Relaxed structures: Fm-3m CrN(100) on I4/mmm Ba3In2O6(001)

2 cells of CrN(100) on 2 of Ba3In2O6(001), with [011] along [1-10]; the film is strained by +2.8% and −0.7% in the plane and −1.2% along its normal. The learned potential PET-MAD placed the film on the substrate, for up to three pairs of terminations. DFT then relaxed up to 6 Å on each side of the interface, with the rest of the substrate held and the rest of the film rigid, and the same atoms of each slab alone.

The strained slab of Fm-3m CrN(100) alone (44 Cr and 44 N atoms), relaxed in r2SCAN+rVV10:
88
Lattice="4.1927 4.1927 0 -4.1927 4.1927 0 0 0 33.6" pbc="T T F"
N 0.521 2.119 6.543
N -1.575 4.216 6.543
N 2.617 4.216 6.543
N 0.521 6.312 6.543
Cr -1.547 2.091 6.595
Cr -3.643 4.187 6.595
Cr 0.549 4.187 6.595
Cr -1.547 6.283 6.595
N -1.657 2.201 8.56
Cr 0.47 2.171 8.581
N -3.754 4.298 8.56
Cr -1.627 4.267 8.581
N 0.439 4.298 8.56
Cr 2.566 4.267 8.581
N -1.657 6.394 8.56
Cr 0.47 6.363 8.581
Cr -1.714 2.258 10.657
N 0.38 2.261 10.657
Cr -3.811 4.354 10.657
N -1.717 4.357 10.657
Cr 0.382 4.354 10.657
N 2.476 4.357 10.657
Cr -1.714 6.451 10.657
N 0.38 6.453 10.657
N -1.788 2.332 12.704
Cr 0.308 2.332 12.704
N -3.885 4.428 12.704
Cr -1.788 4.428 12.704
N 0.308 4.428 12.704
Cr 2.405 4.428 12.704
N -1.788 6.525 12.704
Cr 0.308 6.525 12.704
Cr 0.232 0.312 14.752
Cr -1.864 2.408 14.752
N 0.232 2.408 14.752
Cr 2.329 2.408 14.752
N -1.864 4.504 14.752
Cr 0.232 4.504 14.752
N 2.329 4.504 14.752
N 0.232 6.601 14.752
N 0.156 0.387 16.8
N -1.94 2.484 16.8
Cr 0.156 2.484 16.8
N 2.253 2.484 16.8
Cr -1.94 4.58 16.8
N 0.156 4.58 16.8
Cr 2.253 4.58 16.8
Cr 0.156 6.677 16.8
Cr 0.08 0.463 18.848
Cr -2.016 2.56 18.848
N 0.08 2.56 18.848
Cr 2.177 2.56 18.848
N -2.016 4.656 18.848
Cr 0.08 4.656 18.848
N 2.177 4.656 18.848
N 0.08 6.753 18.848
N 0.004 0.539 20.896
N -2.092 2.636 20.896
Cr 0.005 2.636 20.896
N 2.101 2.636 20.896
Cr -2.092 4.732 20.896
N 0.004 4.732 20.896
Cr 2.101 4.732 20.896
Cr 0.005 6.829 20.896
Cr -0.071 0.615 22.943
Cr -2.168 2.712 22.943
N -0.071 2.712 22.943
Cr 2.025 2.712 22.943
N -2.168 4.808 22.943
Cr -0.071 4.808 22.943
N 2.025 4.808 22.943
N -0.071 6.904 22.943
N -0.147 0.691 24.991
N -2.244 2.788 24.991
Cr -0.147 2.788 24.991
N 1.949 2.788 24.991
Cr -2.244 4.884 24.991
N -0.147 4.884 24.991
Cr 1.949 4.884 24.991
Cr -0.147 6.98 24.991
Cr -0.223 0.767 27.039
Cr -2.32 2.864 27.039
N -0.223 2.864 27.039
Cr 1.873 2.863 27.039
N -2.32 4.96 27.039
Cr -0.223 4.96 27.039
N 1.873 4.96 27.039
N -0.223 7.056 27.039
